Relaxed structures from a DFT study of Cd on Cu's site at the intrinsic stacking fault on (111) in Cu (Fm-3m)

They can include metastable forms and reference structures, such as a clean host or a free molecule. Learned potentials proposed many of the starting structures, and made any amorphous part.

A guest at one site (CdCu131), relaxed in r2SCAN:
132
Lattice="7.5852 -4.3793 0 0 8.7586 0 0 0 22.7193" pbc="T T T"
Cu 7.584 -2.919 2.046
Cu 3.792 -0.729 2.049
Cu 2.529 1.46 2.046
Cu 1.264 3.648 2.049
Cu 6.322 3.65 2.049
Cu 1.264 8.028 2.046
Cu 5.055 -2.919 2.052
Cu 6.319 -0.729 2.052
Cu 5.058 1.461 2.052
Cu 3.794 3.65 2.052
Cu 0 5.837 2.052
Cu 2.528 5.837 2.052
Cu 6.32 -3.647 4.105
Cu 5.05 -1.456 4.11
Cu 7.583 -1.46 4.105
Cu 1.264 0.73 4.098
Cu 3.794 0.732 4.105
Cu 6.321 0.73 4.116
Cu 2.531 2.919 4.105
Cu 5.063 2.923 4.11
Cu 1.264 5.101 4.11
Cu 3.793 5.109 4.116
Cu 0.002 7.297 4.105
Cu 2.527 7.297 4.105
Cu 6.305 -2.181 6.155
Cu -0.001 0 6.153
Cu 2.529 0 6.153
Cu 5.05 0.006 6.176
Cu 7.583 -0.009 6.176
Cu 1.264 2.19 6.153
Cu 3.808 2.199 6.155
Cu 6.33 2.192 6.176
Cu 2.53 4.37 6.176
Cu 5.063 4.386 6.176
Cu 1.264 6.551 6.155
Cu 3.784 6.572 6.176
Cu 5.042 -2.908 8.236
Cu 7.547 -2.897 8.175
Cu 3.781 -0.723 8.244
Cu 6.304 -0.723 8.236
Cu 2.567 1.482 8.175
Cu 5.072 1.471 8.236
Cu 1.264 3.636 8.244
Cu 3.81 3.657 8.236
Cu 6.332 3.656 8.244
Cu 0.002 5.821 8.236
Cu 2.526 5.821 8.236
Cu 1.264 7.985 8.175
Cu 5.051 -1.456 10.319
Cu 7.543 -1.403 10.318
Cd 1.264 0.73 10.317
Cu 3.863 0.738 10.318
Cu 6.321 0.73 10.318
Cu 5.063 2.923 10.319
Cu 7.557 2.854 10.318
Cu 2.571 2.976 10.318
Cu 1.264 5.102 10.319
Cu 3.793 5.109 10.318
Cu 6.25 5.118 10.318
Cu 2.556 7.234 10.318
Cu 5.043 -2.911 12.408
Cu 3.783 -0.724 12.4
Cu 6.307 -0.722 12.408
Cu 5.07 1.468 12.408
Cu 1.264 3.639 12.4
Cu 3.806 3.657 12.408
Cu 6.33 3.655 12.4
Cu 0 5.823 12.408
Cu 2.528 5.823 12.408
Cu 7.548 -2.898 12.463
Cu 2.566 1.481 12.463
Cu 1.264 7.985 12.463
Cu 2.537 -1.465 14.485
Cu 5.059 -1.461 14.474
Cu 1.264 0.73 14.487
Cu 3.801 0.725 14.485
Cu 6.321 0.73 14.478
Cu 0 2.929 14.485
Cu 2.528 2.929 14.485
Cu 5.055 2.918 14.474
Cu 7.576 2.915 14.485
Cu 1.264 5.112 14.474
Cu 3.793 5.109 14.478
Cu 6.312 5.104 14.485
Cu 3.796 -2.19 16.538
Cu 6.322 -2.19 16.537
Cu 2.53 -0.001 16.539
Cu 5.059 -0.002 16.538
Cu 1.264 2.191 16.539
Cu 3.792 2.189 16.537
Cu 6.318 2.189 16.538
Cu 0.001 4.382 16.538
Cu 2.527 4.382 16.538
Cu 5.055 4.377 16.538
Cu 7.584 4.379 16.539
Cu 1.264 6.57 16.537
Cu 5.057 -2.92 18.595
Cu 1.264 -0.73 18.596
Cu 3.793 -0.73 18.596
Cu 6.322 -0.73 18.595
Cu 0 1.46 18.596
Cu 2.528 1.46 18.596
Cu 5.056 1.459 18.595
Cu 3.792 3.649 18.595
Cu 6.32 3.649 18.596
Cu 1.264 3.65 18.596
Cu 0 5.84 18.595
Cu 2.529 5.84 18.595
Cu 6.321 -3.649 20.653
Cu 2.528 -1.46 20.653
Cu 5.057 -1.46 20.653
Cu 1.264 0.73 20.653
Cu 3.793 0.73 20.653
Cu 6.321 0.73 20.653
Cu 0 2.92 20.653
Cu 2.529 2.92 20.653
Cu 5.057 2.92 20.653
Cu 1.264 5.109 20.653
Cu 3.793 5.109 20.653
Cu 0 7.299 20.653
Cu 3.792 -2.19 22.712
Cu 6.32 -2.189 22.711
Cu 0 0 22.71
Cu 2.528 0 22.71
Cu 5.057 0.001 22.712
Cu 1.264 2.19 22.71
Cu 3.793 2.19 22.711
Cu 6.322 2.19 22.712
Cu 0 4.379 22.712
Cu 2.529 4.379 22.712
Cu 5.057 4.38 22.712
Cu 1.264 6.568 22.711

A guest at one site (CdCu131), relaxed in r2SCAN:
132
Lattice="7.5852 -4.3793 0 0 8.7586 0 0 0 22.7193" pbc="T T T"
Cu 7.584 -2.917 2.041
Cu 3.791 -0.732 2.041
Cu 6.314 -0.726 2.045
Cu 2.528 1.46 2.034
Cu 5.058 1.462 2.041
Cu 1.262 3.649 2.041
Cu 3.795 3.649 2.041
Cu 6.328 3.653 2.045
Cu 2.528 5.831 2.045
Cu 1.266 8.027 2.041
Cu 5.057 -2.92 2.052
Cu 0 5.839 2.052
Cu 6.327 -3.643 4.112
Cu 5.048 -1.457 4.112
Cu 7.569 -1.451 4.091
Cu 1.263 0.729 4.089
Cu 3.793 0.729 4.089
Cu 6.315 0.736 4.112
Cu 2.528 2.92 4.089
Cu 5.073 2.929 4.091
Cu 1.262 5.1 4.112
Cu 3.795 5.1 4.112
Cu 0.009 7.301 4.112
Cu 2.528 7.28 4.091
Cu 2.528 -0.045 6.111
Cu 1.226 2.212 6.111
Cu 3.831 2.212 6.111
Cu 6.307 -2.179 6.173
Cu 0.01 0.006 6.179
Cu 5.047 0.006 6.179
Cu 7.569 0.007 6.173
Cu 6.335 2.2 6.173
Cu 2.528 4.368 6.179
Cu 5.073 4.386 6.173
Cu 1.266 6.551 6.173
Cu 3.791 6.551 6.173
Cd 2.528 1.46 8.249
Cu 5.057 -2.92 8.251
Cu 7.515 -2.918 8.25
Cu 3.826 -0.791 8.25
Cu 6.32 -0.729 8.252
Cu 5.127 1.461 8.25
Cu 1.228 3.709 8.25
Cu 3.829 3.709 8.25
Cu 6.322 3.65 8.252
Cu 0 5.839 8.251
Cu 2.528 5.837 8.252
Cu 1.23 7.967 8.25
Cu 2.528 -1.451 10.328
Cu 5.07 -1.468 10.334
Cu 6.334 0.723 10.334
Cu 0.007 2.915 10.328
Cu 5.049 2.915 10.328
Cu 7.572 2.912 10.334
Cu 1.264 5.124 10.334
Cu 3.793 5.124 10.334
Cu 6.308 5.102 10.334
Cu 1.226 0.708 10.389
Cu 3.831 0.708 10.389
Cu 2.528 2.964 10.389
Cu 5.057 -2.92 12.41
Cu 7.577 -2.914 12.418
Cu 3.792 -0.74 12.418
Cu 6.318 -0.728 12.407
Cu 2.528 1.46 12.418
Cu 5.065 1.465 12.418
Cu 1.256 3.654 12.418
Cu 3.801 3.654 12.418
Cu 6.324 3.651 12.407
Cu 0 5.839 12.41
Cu 2.528 5.836 12.407
Cu 1.265 8.019 12.418
Cu 5.058 -1.461 14.475
Cu 7.584 -1.459 14.476
Cu 1.263 0.729 14.475
Cu 3.794 0.729 14.475
Cu 6.323 0.729 14.475
Cu 2.528 2.921 14.475
Cu 5.058 2.92 14.476
Cu 7.583 2.919 14.475
Cu 1.264 5.111 14.475
Cu 3.792 5.111 14.475
Cu 6.319 5.108 14.475
Cu 2.528 7.297 14.476
Cu 3.793 -2.189 16.532
Cu 6.321 -2.19 16.532
Cu 2.528 0 16.532
Cu 5.058 0 16.532
Cu 1.264 2.19 16.532
Cu 3.793 2.19 16.532
Cu 6.321 2.189 16.532
Cu 0.001 4.379 16.532
Cu 2.528 4.38 16.532
Cu 5.056 4.379 16.532
Cu 7.584 4.379 16.532
Cu 1.264 6.569 16.532
Cu 5.057 -2.92 18.59
Cu 1.264 -0.73 18.589
Cu 3.793 -0.73 18.589
Cu 6.321 -0.73 18.59
Cu 0 1.46 18.589
Cu 2.528 1.46 18.589
Cu 5.057 1.46 18.589
Cu 1.264 3.649 18.589
Cu 3.793 3.649 18.589
Cu 6.321 3.649 18.59
Cu 0 5.839 18.59
Cu 2.528 5.839 18.59
Cu 6.321 -3.649 20.648
Cu 2.528 -1.461 20.647
Cu 5.056 -1.46 20.648
Cu 1.264 0.73 20.645
Cu 3.793 0.73 20.645
Cu 6.321 0.73 20.648
Cu -0.001 2.92 20.647
Cu 2.528 2.919 20.645
Cu 5.058 2.92 20.647
Cu 1.264 5.109 20.648
Cu 3.793 5.109 20.648
Cu 0.001 7.299 20.648
Cu 6.319 -2.189 22.707
Cu 0.001 0.001 22.703
Cu 2.528 -0.001 22.701
Cu 5.055 0.001 22.703
Cu 7.583 0.001 22.707
Cu 1.263 2.19 22.701
Cu 3.793 2.19 22.701
Cu 6.323 2.191 22.707
Cu 2.528 4.378 22.703
Cu 5.059 4.38 22.707
Cu 1.264 6.567 22.707
Cu 3.792 6.567 22.707

A guest at one site (CdCu131), relaxed in r2SCAN:
132
Lattice="7.5852 -4.3793 0 0 8.7586 0 0 0 22.7193" pbc="T T T"
Cu 5.041 -2.91 2.027
Cu 1.265 -0.73 2.024
Cu 3.786 -0.724 2.048
Cu 6.319 -0.739 2.048
Cu 0 1.461 2.024
Cu 2.544 1.469 2.027
Cu 5.065 1.462 2.048
Cu 1.266 3.641 2.048
Cu 6.32 3.649 2.024
Cu 3.799 3.656 2.048
Cu 0 5.821 2.027
Cu 2.52 5.841 2.048
Cu 6.282 -3.627 4.047
Cu 1.303 0.752 4.047
Cu 0 7.254 4.047
Cu 2.519 -1.454 4.115
Cu 5.041 -1.453 4.109
Cu 3.807 0.74 4.109
Cu 6.323 0.713 4.109
Cu 0 2.908 4.115
Cu 2.544 2.927 4.109
Cu 5.066 2.925 4.115
Cu 1.262 5.092 4.109
Cu 3.778 5.119 4.109
Cu 3.792 -2.189 6.188
Cu 6.286 -2.13 6.187
Cd 0 0 6.186
Cu 2.598 0 6.187
Cu 5.057 0 6.188
Cu 6.286 2.129 6.187
Cu 1.299 2.25 6.187
Cu 3.793 2.19 6.188
Cu 0 4.379 6.188
Cu 2.528 4.379 6.188
Cu 4.987 4.38 6.187
Cu 1.299 6.509 6.187
Cu 5.066 -2.925 8.259
Cu 1.303 -0.752 8.325
Cu 3.806 -0.74 8.266
Cu 6.323 -0.713 8.266
Cu 0 1.504 8.325
Cu 2.519 1.455 8.259
Cu 5.041 1.453 8.266
Cu 3.779 3.64 8.266
Cu 6.283 3.627 8.325
Cu 1.263 3.666 8.266
Cu 0 5.849 8.259
Cu 2.544 5.832 8.266
Cu 2.543 -1.468 10.35
Cu 5.064 -1.461 10.331
Cu 3.787 0.724 10.331
Cu 6.319 0.737 10.331
Cu 0 2.936 10.35
Cu 2.521 2.918 10.331
Cu 5.042 2.911 10.35
Cu 1.266 5.116 10.331
Cu 3.798 5.104 10.331
Cu 6.32 -3.649 10.35
Cu 1.265 0.73 10.35
Cu 0 7.298 10.35
Cu 5.055 -2.918 12.407
Cu 1.266 -0.731 12.411
Cu 3.795 -0.73 12.407
Cu 6.319 -0.728 12.407
Cu 0 1.462 12.411
Cu 2.531 1.461 12.407
Cu 5.056 1.457 12.407
Cu 3.79 3.65 12.407
Cu 6.319 3.648 12.411
Cu 1.266 3.652 12.407
Cu 0 5.837 12.407
Cu 2.529 5.836 12.407
Cu 6.321 -3.649 14.47
Cu 2.53 -1.461 14.469
Cu 5.057 -1.46 14.469
Cu 1.265 0.73 14.47
Cu 3.792 0.729 14.469
Cu 6.321 0.73 14.469
Cu 0 2.921 14.469
Cu 2.528 2.92 14.469
Cu 5.055 2.919 14.469
Cu 1.265 5.11 14.469
Cu 3.793 5.109 14.469
Cu 0 7.298 14.47
Cu 3.793 -2.19 16.526
Cu 6.321 -2.189 16.526
Cu 0 0 16.525
Cu 2.529 0 16.526
Cu 5.057 0 16.526
Cu 1.264 2.19 16.526
Cu 3.792 2.189 16.526
Cu 6.321 2.19 16.526
Cu 0 4.38 16.526
Cu 2.528 4.379 16.526
Cu 5.057 4.379 16.526
Cu 1.265 6.569 16.526
Cu 5.056 -2.919 18.583
Cu 1.264 -0.73 18.582
Cu 3.793 -0.729 18.584
Cu 6.321 -0.73 18.584
Cu 0 1.46 18.582
Cu 2.529 1.46 18.583
Cu 5.057 1.46 18.584
Cu 1.265 3.649 18.584
Cu 3.793 3.65 18.584
Cu 6.321 3.649 18.582
Cu 0 5.838 18.583
Cu 2.528 5.839 18.584
Cu 6.32 -3.649 20.637
Cu 2.527 -1.459 20.639
Cu 5.055 -1.459 20.643
Cu 1.265 0.73 20.637
Cu 3.794 0.731 20.643
Cu 6.321 0.728 20.643
Cu 0 2.918 20.639
Cu 2.53 2.92 20.643
Cu 5.058 2.92 20.639
Cu 1.264 5.107 20.643
Cu 3.791 5.11 20.643
Cu 0 7.298 20.637
Cu 3.786 -2.186 22.7
Cu 6.318 -2.19 22.696
Cu 0 0 22.689
Cu 2.529 0.002 22.696
Cu 5.057 0 22.707
Cu 1.267 2.189 22.696
Cu 3.8 2.194 22.7
Cu 6.323 2.188 22.696
Cu 0 4.371 22.7
Cu 2.528 4.379 22.707
Cu 5.056 4.382 22.696
Cu 1.263 6.567 22.696

A guest at one site (CdCu131), relaxed in r2SCAN:
132
Lattice="7.5852 -4.3793 0 0 8.7586 0 0 0 22.7193" pbc="T T T"
Cu 5.057 -2.92 2.059
Cu 7.516 -2.92 2.059
Cu 3.827 -0.79 2.059
Cu 6.321 -0.73 2.059
Cd 2.528 1.46 2.059
Cu 5.126 1.46 2.059
Cu 6.321 3.649 2.059
Cu 1.229 3.71 2.059
Cu 3.827 3.71 2.059
Cu 0 5.839 2.059
Cu 2.528 5.839 2.059
Cu 1.229 7.968 2.059
Cu 5.073 -1.467 4.138
Cu 2.528 -1.449 4.132
Cu 6.335 0.72 4.138
Cu 0.01 2.914 4.132
Cu 5.047 2.914 4.132
Cu 7.569 2.912 4.138
Cu 1.266 5.126 4.138
Cu 3.791 5.126 4.138
Cu 6.307 5.099 4.138
Cu 1.226 0.708 4.199
Cu 3.831 0.708 4.199
Cu 2.528 2.964 4.199
Cu 3.795 -2.181 6.199
Cu 6.327 -2.196 6.199
Cu 2.528 -0.001 6.222
Cu 5.073 -0.009 6.22
Cu 1.263 2.19 6.222
Cu 3.793 2.19 6.222
Cu 6.315 2.183 6.199
Cu 0.009 4.377 6.199
Cu 2.528 4.397 6.22
Cu 5.048 4.377 6.199
Cu 7.569 4.37 6.22
Cu 1.262 6.578 6.199
Cu 5.057 -2.92 8.258
Cu 7.584 -2.922 8.269
Cu 3.795 -0.73 8.269
Cu 6.328 -0.734 8.264
Cu 2.528 1.46 8.275
Cu 5.058 1.457 8.269
Cu 6.314 3.645 8.264
Cu 1.266 3.651 8.269
Cu 3.791 3.651 8.269
Cu 0 5.839 8.258
Cu 2.528 5.847 8.264
Cu 1.262 8.029 8.269
Cu 2.528 -1.458 10.329
Cu 5.058 -1.461 10.326
Cu 1.263 0.729 10.331
Cu 3.793 0.729 10.331
Cu 6.322 0.729 10.326
Cu 0.001 2.919 10.329
Cu 2.528 2.92 10.331
Cu 5.055 2.919 10.329
Cu 7.584 2.919 10.326
Cu 1.264 5.111 10.326
Cu 3.792 5.111 10.326
Cu 6.32 5.108 10.326
Cu 5.057 -2.92 12.394
Cu 7.584 -2.92 12.395
Cu 3.793 -0.731 12.395
Cu 6.321 -0.73 12.395
Cu 2.528 1.46 12.396
Cu 5.058 1.46 12.395
Cu 6.321 3.649 12.395
Cu 1.264 3.65 12.395
Cu 3.793 3.65 12.395
Cu 0 5.839 12.394
Cu 2.528 5.839 12.395
Cu 1.264 8.028 12.395
Cu 6.321 -3.649 14.456
Cu 2.528 -1.46 14.456
Cu 5.057 -1.46 14.456
Cu 1.264 0.73 14.455
Cu 3.793 0.73 14.455
Cu 6.321 0.73 14.456
Cu -0.001 2.92 14.456
Cu 2.528 2.92 14.455
Cu 5.057 2.92 14.456
Cu 1.264 5.109 14.456
Cu 3.793 5.109 14.456
Cu 0 7.299 14.456
Cu 6.319 -2.189 16.515
Cu 0.001 0.001 16.511
Cu 2.528 -0.001 16.51
Cu 5.055 0.001 16.511
Cu 7.583 0.001 16.515
Cu 1.264 2.19 16.51
Cu 3.793 2.19 16.51
Cu 6.323 2.191 16.515
Cu 2.528 4.378 16.511
Cu 5.058 4.38 16.515
Cu 1.264 6.567 16.515
Cu 3.792 6.567 16.515
Cu 5.057 -2.92 18.579
Cu 7.584 -2.917 18.567
Cu 3.791 -0.732 18.567
Cu 6.314 -0.726 18.572
Cu 2.528 1.46 18.561
Cu 5.058 1.462 18.567
Cu 1.262 3.649 18.567
Cu 3.795 3.649 18.567
Cu 6.328 3.653 18.572
Cu 0 5.839 18.579
Cu 2.528 5.831 18.572
Cu 1.266 8.027 18.567
Cu 6.327 -3.643 20.639
Cu 5.048 -1.457 20.639
Cu 7.569 -1.451 20.618
Cu 1.263 0.729 20.616
Cu 3.793 0.729 20.616
Cu 6.315 0.736 20.639
Cu 2.528 2.92 20.616
Cu 5.073 2.929 20.618
Cu 1.262 5.101 20.639
Cu 3.795 5.101 20.639
Cu 0.009 7.301 20.639
Cu 2.528 7.281 20.618
Cu 2.528 -0.044 22.639
Cu 1.226 2.212 22.639
Cu 3.831 2.212 22.639
Cu 6.307 -2.179 22.7
Cu 0.01 0.006 22.706
Cu 5.047 0.006 22.706
Cu 7.569 0.007 22.7
Cu 6.335 2.2 22.7
Cu 2.528 4.368 22.706
Cu 5.073 4.386 22.7
Cu 1.266 6.552 22.7
Cu 3.791 6.552 22.7

A guest at one site (CdCu131), relaxed in r2SCAN:
132
Lattice="7.5852 -4.3793 0 0 8.7586 0 0 0 22.7193" pbc="T T T"
Cu 5.067 -2.925 2.068
Cu 1.303 -0.752 2.136
Cu 3.807 -0.74 2.074
Cu 6.323 -0.713 2.074
Cu 0 1.504 2.136
Cu 2.519 1.454 2.068
Cu 5.041 1.453 2.074
Cu 3.779 3.639 2.074
Cu 6.283 3.627 2.136
Cu 1.262 3.667 2.074
Cu 2.544 5.832 2.074
Cu 0 5.85 2.068
Cu 5.065 -1.462 4.135
Cu 3.786 0.724 4.135
Cu 6.319 0.738 4.135
Cu 2.52 2.917 4.135
Cu 1.266 5.118 4.135
Cu 3.799 5.103 4.135
Cu 6.32 -3.649 4.158
Cu 2.544 -1.469 4.156
Cu 1.265 0.73 4.158
Cu 0 2.938 4.156
Cu 5.041 2.91 4.156
Cu 0 7.298 4.158
Cu 3.799 -2.194 6.201
Cu 6.322 -2.188 6.206
Cu 0 0 6.212
Cu 2.529 -0.002 6.206
Cu 5.057 0 6.195
Cu 1.263 2.192 6.206
Cu 3.786 2.186 6.201
Cu 6.318 2.19 6.206
Cu 0 4.387 6.201
Cu 2.528 4.379 6.195
Cu 5.056 4.377 6.206
Cu 1.267 6.569 6.206
Cu 5.058 -2.92 8.261
Cu 1.265 -0.73 8.263
Cu 3.794 -0.731 8.258
Cu 6.321 -0.728 8.258
Cu 0 1.461 8.263
Cu 2.527 1.459 8.261
Cu 5.055 1.459 8.258
Cu 3.791 3.648 8.258
Cu 6.32 3.649 8.263
Cu 1.264 3.651 8.258
Cu 0 5.84 8.261
Cu 2.53 5.838 8.258
Cu 6.321 -3.649 10.322
Cu 2.529 -1.46 10.321
Cu 5.057 -1.46 10.321
Cu 1.264 0.73 10.322
Cu 3.793 0.729 10.321
Cu 6.321 0.73 10.321
Cu 0 2.921 10.321
Cu 2.528 2.92 10.321
Cu 5.056 2.919 10.321
Cu 1.265 5.109 10.321
Cu 3.793 5.109 10.321
Cu 0 7.299 10.322
Cu 5.056 -2.919 12.389
Cu 1.264 -0.73 12.387
Cu 3.793 -0.729 12.389
Cu 6.321 -0.73 12.389
Cu 0 1.46 12.387
Cu 2.529 1.46 12.389
Cu 5.057 1.46 12.389
Cu 1.265 3.649 12.389
Cu 3.793 3.65 12.389
Cu 6.321 3.649 12.387
Cu 0 5.838 12.389
Cu 2.528 5.839 12.389
Cu 6.32 -3.649 14.446
Cu 2.527 -1.459 14.448
Cu 1.265 0.73 14.446
Cu 0 2.918 14.448
Cu 5.058 2.92 14.448
Cu 0 7.298 14.446
Cu 5.055 -1.459 14.452
Cu 3.794 0.731 14.452
Cu 6.321 0.728 14.452
Cu 2.53 2.92 14.452
Cu 1.264 5.107 14.452
Cu 3.791 5.11 14.452
Cu 3.786 -2.186 16.508
Cu 6.318 -2.19 16.503
Cu 0 0 16.497
Cu 2.529 0.002 16.503
Cu 5.057 0 16.515
Cu 1.267 2.189 16.503
Cu 3.799 2.194 16.508
Cu 6.322 2.188 16.503
Cu 0 4.371 16.508
Cu 2.528 4.379 16.515
Cu 5.056 4.382 16.503
Cu 1.263 6.567 16.503
Cu 5.041 -2.91 18.554
Cu 1.265 -0.73 18.552
Cu 3.786 -0.724 18.574
Cu 6.319 -0.738 18.574
Cu 0 1.461 18.552
Cu 2.544 1.469 18.554
Cu 5.065 1.462 18.574
Cu 1.266 3.641 18.574
Cu 6.32 3.649 18.552
Cu 3.799 3.656 18.574
Cu 0 5.821 18.554
Cu 2.52 5.841 18.574
Cu 6.283 -3.627 20.574
Cu 2.519 -1.454 20.642
Cu 5.041 -1.453 20.635
Cu 3.807 0.74 20.635
Cu 6.323 0.713 20.635
Cu 1.303 0.752 20.574
Cu 0 2.908 20.642
Cu 2.544 2.926 20.635
Cu 5.067 2.925 20.642
Cu 1.262 5.092 20.635
Cu 3.779 5.119 20.635
Cu 0 7.254 20.574
Cu 3.793 -2.19 22.714
Cu 6.286 -2.129 22.714
Cd 0 0 22.714
Cu 2.598 0 22.714
Cu 5.057 0 22.714
Cu 6.286 2.129 22.714
Cu 3.793 2.19 22.714
Cu 1.299 2.25 22.714
Cu 0 4.379 22.714
Cu 2.528 4.379 22.714
Cu 4.987 4.379 22.714
Cu 1.299 6.509 22.714
